Relaxed point defects in NiGa2 (I4/mmm)

Each is one defect in a periodic cell, named by the atoms that it adds and removes. Nearby atoms may have rearranged, and its site needn't be the most stable one. Unless it was free, the lattice is the bulk crystal's, which may come from another functional.

One Ni vacancy (Ga32Ni15), relaxed in r2SCAN:
47
Lattice="7.7932 0 -5.7476 0 -7.7932 -5.7476 -7.7932 0 -5.7476" pbc="T T T"
Ga -1.924 -5.828 -12.931
Ga 1.951 -5.85 -12.947
Ga 0.021 -3.894 -12.941
Ni 0.011 -5.957 -11.495
Ni 0.018 -1.846 -11.495
Ga -3.903 -3.887 -10.282
Ga 3.89 -3.906 -10.282
Ga -5.847 -5.878 -10.091
Ga -1.924 -5.828 -10.059
Ga 1.946 -1.916 -10.091
Ga 5.861 -5.864 -10.041
Ga 1.951 -5.85 -10.043
Ga 0.021 -3.894 -10.049
Ga -1.932 -1.929 -10.041
Ga 0.104 0 -9.871
Ni -3.899 -5.752 -8.65
Ni 3.894 -2.041 -8.65
Ni 3.894 -5.752 -8.593
Ni -5.729 -3.897 -8.621
Ni -2.056 -3.897 -8.621
Ni 2.064 -3.897 -8.621
Ni 5.737 -3.897 -8.621
Ni -3.899 -2.041 -8.593
Ga -0.015 0 -7.425
Ga -1.932 -5.864 -7.202
Ga 1.946 -5.878 -7.152
Ga 0.021 -3.899 -7.194
Ga -1.924 -1.965 -7.184
Ga -5.847 -1.916 -7.152
Ga 1.951 -1.944 -7.2
Ga 5.861 -1.929 -7.202
Ga -3.869 0 -7.216
Ga 3.917 0 -7.16
Ga -3.903 -3.906 -6.961
Ga 3.89 -3.887 -6.961
Ni 0.018 -5.947 -5.748
Ni 0.011 -1.836 -5.748
Ni -1.873 0 -5.748
Ni 1.843 0 -5.748
Ni 6.004 0 -5.748
Ga 0.021 -3.899 -4.302
Ga -1.924 -1.965 -4.312
Ga 1.951 -1.944 -4.296
Ga -3.869 0 -4.279
Ga 3.917 0 -4.336
Ga -0.015 0 -4.07
Ga 0.104 0 -1.624
